Relaxed surfaces of WS2 (P63/mmc)

Miller indices refer to the conventional cell with roughly a = 3.2 Å, c = 13.1 Å. A slab's termination, or an adsorbate's site, needn't be the most stable one. Unless it was free, the lattice is the bulk crystal's, which may come from another functional.

A (0001) slab (4 S and 2 W atoms), relaxed in RPBE:
6
Lattice="3.1816 0 0 -1.5908 2.7554 0 0 0 24.427" pbc="T T F"
S 1.591 0.918 6.566
W 0 1.837 8.149
S 1.591 0.918 9.732
S 0 1.837 14.695
W 1.591 0.918 16.278
S 0 1.837 17.861

A (0001) slab with H added as an adsorbate (1 H, 16 S and 8 W atoms, net moment 0.1 μB), relaxed in RPBE with the first 12 atoms held:
25
Lattice="6.3632 0 0 -3.1816 5.5107 0 0 0 24.427" pbc="T T F"
S 1.591 0.918 5.316
S 4.772 0.918 5.316
S 0 3.674 5.316
S 3.182 3.674 5.316
W 0 1.837 6.899
W 3.182 1.837 6.899
W -1.591 4.592 6.899
W 1.591 4.592 6.899
S 1.591 0.918 8.482
S 4.772 0.918 8.482
S 0 3.674 8.482
S 3.182 3.674 8.482
S 0.102 1.99 13.508
S 3.263 1.974 13.485
S -1.493 4.743 13.503
S 1.669 4.735 13.485
W 3.267 3.817 15.036
W 1.695 1.058 15.1
W 4.871 1.069 15.076
W 0.091 3.836 15.1
S 0.094 1.985 16.674
S 3.292 2.003 16.654
S 1.709 4.746 16.654
S -1.378 4.809 16.785
H -0.499 5.317 17.802

A (0001) slab with H added as an adsorbate (1 H, 16 S and 8 W atoms), relaxed in RPBE with the first 12 atoms held:
25
Lattice="6.3632 0 0 -3.1816 5.5107 0 0 0 24.427" pbc="T T F"
S 1.591 0.918 5.316
S 4.772 0.918 5.316
S 0 3.674 5.316
S 3.182 3.674 5.316
W 0 1.837 6.899
W 3.182 1.837 6.899
W -1.591 4.592 6.899
W 1.591 4.592 6.899
S 1.591 0.918 8.482
S 4.772 0.918 8.482
S 0 3.674 8.482
S 3.182 3.674 8.482
S 0.161 1.78 13.448
S 3.39 1.764 13.402
S -1.392 4.503 13.4
S 1.751 4.535 13.444
W 1.777 0.847 14.92
W 4.946 0.862 15.047
W 0.166 3.607 15.047
W 3.355 3.61 14.997
S 3.299 1.779 16.574
S 1.768 4.525 16.611
S -1.453 4.574 16.573
S -0.174 1.975 16.921
H 1.009 1.299 17.092

A (0001) slab with H added as an adsorbate (1 H, 16 S and 8 W atoms, net moment 1 μB), relaxed in RPBE with the first 12 atoms held:
25
Lattice="6.3632 0 0 -3.1816 5.5107 0 0 0 24.427" pbc="T T F"
S 1.591 0.918 5.316
S 4.772 0.918 5.316
S 0 3.674 5.316
S 3.182 3.674 5.316
W 0 1.837 6.899
W 3.182 1.837 6.899
W -1.591 4.592 6.899
W 1.591 4.592 6.899
S 1.591 0.918 8.482
S 4.772 0.918 8.482
S 0 3.674 8.482
S 3.182 3.674 8.482
S 0.14 1.82 13.63
S 3.387 1.822 13.563
S -1.419 4.517 13.564
S 1.726 4.578 13.623
W 1.778 0.875 15.058
W 4.917 0.905 15.226
W 0.14 3.651 15.226
W 3.321 3.658 15.173
S 3.251 1.818 16.735
S -1.484 4.639 16.736
S 1.742 4.57 16.787
S -0.22 2.027 17.107
H 0.948 1.353 17.302

A (0001) slab with H added as an adsorbate (1 H, 16 S and 8 W atoms), relaxed in RPBE with the first 12 atoms held:
25
Lattice="6.3632 0 0 -3.1816 5.5107 0 0 0 24.427" pbc="T T F"
S 1.591 0.918 5.316
S 4.772 0.918 5.316
S 0 3.674 5.316
S 3.182 3.674 5.316
W 0 1.837 6.899
W 3.182 1.837 6.899
W -1.591 4.592 6.899
W 1.591 4.592 6.899
S 1.591 0.918 8.482
S 4.772 0.918 8.482
S 0 3.674 8.482
S 3.182 3.674 8.482
S 3.19 1.839 13.361
S 0.009 1.857 13.43
S -1.566 4.585 13.43
S 1.583 4.585 13.431
H 0.009 0.002 15.006
W 1.672 0.962 15.027
W 4.709 0.963 15.027
W 3.191 3.592 15.027
W 0.008 3.676 15.027
S 0.009 1.855 16.621
S -1.568 4.586 16.621
S 1.585 4.586 16.62
S 3.19 1.839 16.692

A (0001) slab (16 S and 8 W atoms), relaxed in RPBE with the first 12 atoms held:
24
Lattice="6.3632 0 0 -3.1816 5.5107 0 0 0 24.427" pbc="T T F"
S 1.591 0.918 5.316
S 4.772 0.918 5.316
S 0 3.674 5.316
S 3.182 3.674 5.316
W 0 1.837 6.899
W 3.182 1.837 6.899
W -1.591 4.592 6.899
W 1.591 4.592 6.899
S 1.591 0.918 8.482
S 4.772 0.918 8.482
S 0 3.674 8.482
S 3.182 3.674 8.482
S 0.194 1.962 13.635
S 3.376 1.962 13.635
S -1.397 4.718 13.635
S 1.785 4.718 13.635
W 1.785 1.044 15.218
W 4.967 1.044 15.218
W 0.194 3.799 15.218
W 3.376 3.799 15.218
S 0.194 1.962 16.801
S 3.376 1.962 16.801
S -1.397 4.718 16.8
S 1.785 4.718 16.801

A (0001) slab with N added as an adsorbate (1 N, 16 S and 8 W atoms, net moment 1 μB), relaxed in RPBE with the first 12 atoms held:
25
Lattice="6.3632 0 0 -3.1816 5.5107 0 0 0 24.427" pbc="T T F"
S 1.591 0.918 5.316
S 4.772 0.918 5.316
S 0 3.674 5.316
S 3.182 3.674 5.316
W 0 1.837 6.899
W 3.182 1.837 6.899
W -1.591 4.592 6.899
W 1.591 4.592 6.899
S 1.591 0.918 8.482
S 4.772 0.918 8.482
S 0 3.674 8.482
S 3.182 3.674 8.482
S -0.073 1.877 13.547
S 3.104 1.89 13.494
S -1.662 4.63 13.514
S 1.521 4.621 13.502
W 4.665 0.947 15.084
W 1.55 0.963 15.094
W -0.06 3.733 15.102
W 3.105 3.709 15.101
S -0.096 1.848 16.676
S 3.111 1.882 16.695
S -1.661 4.636 16.685
S 1.522 4.635 16.691
N -0.068 1.906 18.222

A (0001) slab with N added as an adsorbate (1 N, 16 S and 8 W atoms, net moment 1 μB), relaxed in RPBE with the first 12 atoms held:
25
Lattice="6.3632 0 0 -3.1816 5.5107 0 0 0 24.427" pbc="T T F"
S 1.591 0.918 5.316
S 4.772 0.918 5.316
S 0 3.674 5.316
S 3.182 3.674 5.316
W 0 1.837 6.899
W 3.182 1.837 6.899
W -1.591 4.592 6.899
W 1.591 4.592 6.899
S 1.591 0.918 8.482
S 4.772 0.918 8.482
S 0 3.674 8.482
S 3.182 3.674 8.482
S 3.272 1.807 13.342
S -1.504 4.556 13.343
S 1.677 4.56 13.342
S 0.123 1.783 13.425
W 4.845 0.9 14.933
W 0.067 3.645 14.934
W 3.265 3.644 14.938
W 1.731 0.857 14.979
S 3.295 1.814 16.514
S -1.5 4.534 16.515
S 1.676 4.561 16.51
S -0.386 2.075 16.837
N 1.001 1.281 16.992
